Relaxed structures from a DFT study of an O vacancy in a stack of monoclinic HfO2(010) between W(110) electrodes with 5.6 more O per nm²

They can include metastable forms and reference structures, such as a clean host or a free molecule. Learned potentials proposed many of the starting structures, and made any amorphous part.

A periodic cell (Hf56O123W75), relaxed in HSE06:
254
Lattice="10.59 0 0 -1.6816 10.0883 0 -0.566 0.2273 30.3975" pbc="T T T"
W 2.524 0.916 0.049
W 5.685 6.894 0.013
W 10.471 0.089 0.142
W 2.673 3.521 0.078
W 0.272 5.53 0.102
W 3.057 8.848 0.081
W 6.403 0.486 2.146
W 4.458 7.886 2.15
W 9.109 1.156 2.22
W 3.967 2.499 2.24
W 6.664 3.171 2.173
W 9.363 3.839 2.22
W 4.194 5.192 2.2
W 6.896 5.863 2.177
W -0.998 6.543 2.21
W 7.164 8.552 2.189
W 2 9.881 2.206
W 1.223 1.832 2.273
W 1.459 4.507 2.251
W 1.703 7.191 2.258
W -0.715 9.229 2.259
W 5.173 1.49 4.396
W 7.875 2.157 4.44
W 2.713 3.504 4.44
W 5.437 4.176 4.421
W 8.146 4.856 4.45
W 2.974 6.194 4.417
W 5.682 6.863 4.425
W 3.231 8.895 4.421
W 5.932 9.551 4.433
W 10.323 0.138 4.468
W 2.434 0.814 4.457
W -0.02 2.839 4.457
W 0.25 5.518 4.499
W 8.39 7.536 4.45
W 0.505 8.206 4.46
W 3.925 2.486 6.619
W 6.656 3.179 6.643
W 4.194 5.161 6.638
W 2.045 9.889 6.635
W 6.39 0.457 6.683
W 9.118 1.149 6.705
W 1.22 1.818 6.652
W 9.361 3.837 6.737
W 1.462 4.498 6.67
W 6.921 5.85 6.662
W 1.767 7.213 6.694
W 4.436 7.86 6.675
W 7.163 8.551 6.687
W -0.737 9.196 6.718
W -0.992 6.512 6.76
W 2.428 0.783 8.804
W 5.162 1.567 8.803
W 5.331 4.194 8.779
W 2.927 6.081 8.842
W 5.593 6.912 8.759
W 0.654 8.252 8.771
W 5.884 9.592 8.803
W 10.353 0.154 8.885
W 7.767 2.138 8.89
W 2.677 3.39 8.889
W 0.003 2.854 8.953
W 8.064 4.801 8.994
W 0.398 5.499 8.957
W 8.245 7.494 9.011
W 3.183 8.933 9.069
O -0.463 7.143 10.093
O 4.953 8.311 10.187
O -0.765 4.472 10.281
O 4.711 5.725 10.363
O 8.203 8.95 10.499
O 5.158 0.622 10.648
O 7.851 0.748 10.57
O -0.244 1.507 10.632
O 7.794 3.367 10.608
O 1.806 5.87 10.668
O 7.702 6.206 10.696
O 2.443 0.676 10.837
O 2.001 8.467 10.756
O 3.048 3.34 10.909
Hf 6.513 2.034 11.526
Hf 1.445 2.209 11.623
Hf 5.968 7.131 11.662
Hf 0.691 7.226 11.809
Hf 9.334 0.097 12.009
Hf 3.157 4.971 12.044
Hf 8.407 4.786 12.056
Hf 2.211 10.068 12.134
O 6.041 8.893 12.645
O 6.657 3.848 12.698
O 1.439 3.944 12.758
O 0.638 8.89 12.907
O -0.717 6.222 12.986
O 4.622 6.309 12.98
O 0.118 1.275 13.137
O 5.354 1.27 13.136
O 8.001 1.316 13.143
O 1.961 6.346 13.238
O 7.227 6.255 13.206
O 2.715 1.334 13.273
O 9.371 3.807 13.528
O 3.321 8.867 13.453
O 8.534 8.92 13.493
O 4.047 3.9 13.566
Hf 5.787 4.907 14.226
Hf 4.976 9.955 14.155
Hf 0.486 4.904 14.251
Hf -0.384 9.999 14.278
Hf 8.485 7.218 14.649
Hf 9.327 2.122 14.678
Hf 4.038 2.169 14.694
Hf 3.224 7.23 14.686
O 0.47 3.186 15.348
O 5.783 3.202 15.339
O 4.968 8.257 15.317
O -0.404 8.244 15.363
O 2.616 0.762 15.745
O 7.912 0.753 15.661
O -0.895 5.807 15.736
O 1.759 5.809 15.716
O 4.411 5.822 15.739
O 7.058 5.818 15.709
O -0.038 0.757 15.79
O 5.274 0.752 15.752
O 8.423 3.186 16.149
O 2.279 8.262 16.116
O 3.126 3.207 16.17
O 7.564 8.242 16.159
Hf 6.7 2.122 16.81
Hf 0.553 7.19 16.828
Hf 5.866 7.202 16.835
Hf 1.402 2.15 16.855
Hf 3.142 4.942 17.258
Hf 8.429 4.923 17.251
Hf 7.597 9.949 17.27
Hf 2.32 9.985 17.254
O 1.419 3.89 17.929
O 6.715 3.862 17.921
O 0.601 8.92 17.94
O 0.134 1.273 18.32
O 5.434 1.26 18.287
O -0.728 6.305 18.277
O 4.585 6.321 18.276
O 8.066 1.203 18.368
O 2.785 1.272 18.372
O 1.934 6.331 18.358
O 7.219 6.314 18.363
O 4.067 3.888 18.741
O 9.348 3.866 18.735
O 3.295 8.907 18.695
O 8.498 8.925 18.752
Hf 0.486 4.92 19.42
Hf 5.796 4.92 19.415
Hf 4.997 9.946 19.381
Hf -0.332 9.972 19.428
Hf 3.221 7.196 19.839
Hf 4.06 2.147 19.857
Hf 9.349 2.141 19.869
Hf 8.493 7.195 19.861
O 0.473 3.189 20.516
O 5.779 3.2 20.526
O -0.356 8.236 20.508
O 4.992 8.234 20.476
O 2.627 0.747 20.876
O 7.924 0.75 20.895
O 1.779 5.812 20.852
O 7.072 5.819 20.88
O -0.023 0.761 21.004
O 5.274 0.77 20.98
O -0.868 5.804 20.952
O 4.431 5.821 20.952
O 3.11 3.194 21.298
O 8.412 3.196 21.322
O 2.306 8.256 21.311
O 7.616 8.243 21.376
Hf 1.409 2.126 22.024
Hf 6.704 2.132 22.024
Hf 0.578 7.179 21.998
Hf 5.879 7.206 22.02
Hf 3.151 4.929 22.411
Hf 8.444 4.931 22.448
Hf 2.335 9.977 22.452
Hf 7.604 9.974 22.492
O 1.429 3.87 23.075
O 6.724 3.869 23.117
O 0.587 8.908 23.128
O 5.868 8.929 23.141
O 2.782 1.274 23.49
O 5.433 1.262 23.527
O -0.714 6.333 23.47
O 1.956 6.329 23.474
O 4.599 6.335 23.48
O 0.13 1.231 23.56
O 8.066 1.263 23.578
O 7.243 6.325 23.554
O 4.088 3.892 23.858
O 9.355 3.857 23.877
O 3.244 8.92 23.937
O 8.493 8.914 24.009
Hf 0.504 4.928 24.543
Hf 5.816 4.956 24.573
Hf -0.333 9.903 24.596
Hf 4.946 9.949 24.659
Hf 3.984 2.191 25.015
Hf 3.26 7.168 25.036
Hf 9.284 2.165 25.089
Hf 8.522 7.181 25.127
O 0.393 3.222 25.655
O 5.627 3.32 25.768
O 4.943 8.241 25.805
O -0.383 8.267 25.846
O 1.846 5.796 25.923
O 2.554 0.772 25.96
O 7.823 0.784 26.121
O -0.8 5.785 26.079
O 4.492 5.81 26.149
O 7.135 5.792 26.051
O 5.183 0.908 26.302
O 2.952 3.221 26.372
O 8.209 3.27 26.386
O 2.272 8.32 26.412
O -0.199 0.878 26.517
O 7.498 8.27 26.599
Hf 0.776 7.019 27.154
Hf 5.951 6.998 27.229
Hf 1.224 2.343 27.308
Hf 6.581 2.351 27.256
Hf 2.048 10.015 27.46
Hf 3.506 4.702 27.72
Hf 8.851 4.786 27.729
Hf 7.364 9.967 27.687
O -0.513 3.184 28.309
O 2.431 6.34 28.417
O 2.315 1.045 28.454
O 1.925 3.791 28.514
O -0.241 5.954 28.498
O 4.816 3.053 28.588
O 1.041 8.576 28.646
O 7.49 1.063 28.654
O 7.309 3.713 28.727
O 5.06 5.784 28.715
O 7.65 6.344 28.674
O 5.743 8.451 28.719
O -1.805 9.025 29.046
O 3.41 10.248 29.062
W -0.522 2.992 30.277
W -0.101 8.476 30.344
W 5.422 9.824 30.278
W 4.61 1.766 30.373
W 7.464 2.361 30.386
W 4.844 4.393 30.372
W 7.596 5.045 30.389
W 2.386 6.417 30.393
W 7.876 7.681 30.382

A periodic cell (Hf56O123W75, net moment 1 μB), relaxed in HSE06:
254
Lattice="10.59 0 0 -1.6816 10.0883 0 -0.566 0.2273 30.3975" pbc="T T T"
W 2.952 6.195 -0.002
W 5.691 6.9 0.013
W 10.474 0.089 0.134
W 2.526 0.917 0.052
W 2.679 3.526 0.077
W 0.276 5.527 0.101
W 3.058 8.852 0.08
W 6.402 0.486 2.143
W 4.46 7.888 2.148
W 9.11 1.155 2.22
W 3.969 2.5 2.24
W 6.663 3.17 2.173
W 9.363 3.838 2.221
W 1.461 4.506 2.248
W 4.195 5.194 2.198
W 6.897 5.862 2.179
W -0.996 6.541 2.21
W 7.169 8.552 2.191
W 2.001 9.882 2.206
W 1.224 1.831 2.268
W 1.705 7.191 2.258
W -0.712 9.226 2.259
W 5.172 1.489 4.395
W 7.874 2.154 4.438
W 2.712 3.501 4.438
W 5.436 4.175 4.422
W 8.146 4.853 4.45
W 2.974 6.192 4.415
W 5.682 6.862 4.422
W 3.231 8.894 4.42
W 5.932 9.55 4.431
W 10.324 0.136 4.466
W 2.434 0.812 4.457
W -0.019 2.837 4.456
W 0.25 5.516 4.499
W 8.39 7.534 4.451
W 0.504 8.205 4.458
W 3.922 2.483 6.617
W 6.654 3.176 6.644
W 4.192 5.158 6.636
W 2.042 9.886 6.634
W 6.388 0.454 6.68
W 9.119 1.146 6.699
W 1.218 1.814 6.652
W 9.361 3.834 6.736
W 1.462 4.493 6.669
W 6.918 5.848 6.663
W 1.766 7.21 6.691
W 4.433 7.858 6.669
W 7.158 8.546 6.684
W -0.739 9.192 6.72
W -0.993 6.508 6.76
W 2.427 0.778 8.802
W 5.156 1.566 8.8
W 5.333 4.188 8.781
W 2.923 6.081 8.836
W 5.581 6.909 8.76
W 0.65 8.245 8.766
W 5.884 9.588 8.799
W 10.343 0.146 8.881
W 7.78 2.126 8.881
W 2.678 3.386 8.885
W 0.005 2.844 8.953
W 8.056 4.8 8.985
W 0.397 5.491 8.951
W 8.237 7.493 9.014
W 3.179 8.932 9.07
O -0.463 7.139 10.095
O 4.948 8.315 10.191
O -0.763 4.471 10.289
O 4.709 5.73 10.395
O 8.202 8.935 10.522
O 5.152 0.61 10.643
O 7.849 0.745 10.588
O -0.243 1.501 10.642
O 7.796 3.361 10.599
O 1.808 5.863 10.676
O 7.715 6.202 10.705
O 2.442 0.658 10.85
O 2.011 8.456 10.773
O 3.059 3.333 10.914
Hf 6.496 2.035 11.486
Hf 1.454 2.209 11.603
Hf 5.98 7.132 11.634
Hf 0.698 7.221 11.794
Hf 9.337 0.1 12
Hf 8.423 4.777 12.033
Hf 3.172 4.978 12.021
Hf 2.219 10.06 12.129
O 6.672 3.833 12.686
O 6.048 8.886 12.662
O 1.448 3.938 12.76
O 0.659 8.872 12.929
O -0.709 6.227 13.004
O 4.635 6.307 12.993
O 0.128 1.273 13.148
O 5.369 1.258 13.139
O 8.016 1.307 13.178
O 7.238 6.246 13.207
O 1.971 6.341 13.241
O 2.727 1.325 13.279
O 9.375 3.813 13.539
O 3.341 8.859 13.461
O 8.549 8.916 13.502
O 4.061 3.888 13.555
Hf 4.993 9.945 14.144
Hf 0.502 4.901 14.236
Hf 5.799 4.883 14.177
Hf -0.366 9.994 14.259
Hf 8.502 7.214 14.628
Hf 9.334 2.125 14.661
Hf 4.05 2.161 14.681
Hf 3.229 7.228 14.676
O 0.478 3.184 15.348
O 5.797 3.193 15.335
O -0.416 8.253 15.385
O 4.961 8.263 15.366
O 7.923 0.723 15.696
O 2.62 0.763 15.747
O -0.89 5.805 15.745
O 1.77 5.806 15.721
O 4.43 5.808 15.734
O 7.064 5.779 15.698
O 5.281 0.749 15.767
O -0.023 0.755 15.794
O 2.265 8.264 16.104
O 3.138 3.206 16.169
O 8.433 3.16 16.168
O 7.538 8.229 16.165
Hf 6.693 2.12 16.805
Hf 1.413 2.159 16.846
Hf 5.872 7.089 16.766
Hf 0.554 7.187 16.824
Hf 2.309 9.985 17.246
Hf 7.651 9.978 17.219
Hf 3.14 4.942 17.251
Hf 8.448 4.909 17.255
O 1.424 3.891 17.932
O 6.721 3.853 17.931
O 0.603 8.915 17.955
O 0.12 1.264 18.301
O 5.408 1.286 18.296
O -0.723 6.293 18.283
O 4.598 6.316 18.259
O 7.221 6.313 18.35
O 8.037 1.087 18.374
O 2.771 1.273 18.373
O 1.942 6.334 18.356
O 3.345 8.902 18.649
O 9.353 3.846 18.731
O 4.06 3.901 18.748
O 8.464 8.919 18.738
Hf 0.491 4.92 19.427
Hf 5.802 4.918 19.425
Hf -0.342 9.972 19.435
Hf 4.906 10.037 19.509
Hf 3.228 7.198 19.828
Hf 9.347 2.138 19.882
Hf 4.031 2.172 19.851
Hf 8.495 7.194 19.864
O 5.012 8.246 20.447
O 0.468 3.179 20.511
O 5.772 3.192 20.532
O -0.364 8.24 20.505
O 1.782 5.818 20.846
O 2.622 0.756 20.872
O 7.916 0.779 20.926
O -0.861 5.805 20.95
O 4.434 5.836 20.942
O 7.076 5.823 20.873
O -0.032 0.758 20.997
O 5.279 0.752 20.952
O 3.103 3.205 21.299
O 8.418 3.211 21.322
O 2.31 8.271 21.286
O 7.617 8.25 21.373
Hf 1.404 2.129 22.039
Hf 0.582 7.18 22.003
Hf 5.886 7.214 22.029
Hf 6.711 2.166 22.063
Hf 3.151 4.94 22.419
Hf 8.455 4.947 22.462
Hf 2.319 9.973 22.47
Hf 7.603 9.975 22.511
O 1.425 3.881 23.07
O 6.729 3.89 23.121
O 0.587 8.914 23.126
O 5.859 8.942 23.131
O 2.776 1.282 23.485
O 5.422 1.266 23.501
O -0.711 6.336 23.462
O 1.957 6.341 23.464
O 4.598 6.341 23.472
O 7.241 6.34 23.545
O 0.126 1.233 23.553
O 8.06 1.274 23.587
O 4.085 3.897 23.853
O 9.352 3.859 23.878
O 3.237 8.924 23.931
O 8.488 8.915 24.009
Hf 0.499 4.928 24.557
Hf 5.809 4.969 24.589
Hf -0.341 9.909 24.614
Hf 4.936 9.961 24.678
Hf 3.976 2.2 25.027
Hf 3.258 7.175 25.044
Hf 9.278 2.166 25.111
Hf 8.518 7.188 25.143
O 0.392 3.221 25.657
O 5.628 3.317 25.756
O 4.946 8.243 25.789
O -0.383 8.268 25.841
O 1.844 5.802 25.913
O 2.565 0.767 25.952
O 7.131 5.795 26.041
O 7.827 0.781 26.122
O -0.803 5.787 26.075
O 4.491 5.813 26.146
O 5.188 0.902 26.28
O 2.946 3.224 26.372
O 8.201 3.275 26.385
O 2.275 8.324 26.405
O -0.198 0.87 26.505
O 7.503 8.268 26.6
Hf 0.782 7.02 27.166
Hf 5.956 7 27.241
Hf 1.209 2.346 27.332
Hf 6.572 2.359 27.274
Hf 2.049 10.016 27.469
Hf 3.506 4.703 27.73
Hf 8.85 4.786 27.74
Hf 7.359 9.964 27.709
O -0.519 3.183 28.303
O 2.317 1.049 28.444
O 2.433 6.347 28.409
O 1.918 3.802 28.512
O -0.236 5.946 28.494
O 4.82 3.051 28.566
O 1.038 8.58 28.632
O 7.483 1.067 28.651
O 7.305 3.72 28.724
O 5.062 5.787 28.712
O 7.646 6.349 28.666
O 5.733 8.47 28.69
O -1.8 9.016 29.048
O 3.408 10.255 29.057
W -0.523 2.989 30.283
W -0.096 8.478 30.349
W 5.432 9.821 30.278
W 4.606 1.773 30.369
W 7.459 2.363 30.394
W 4.844 4.397 30.372
W 7.597 5.046 30.392
W 7.877 7.682 30.389
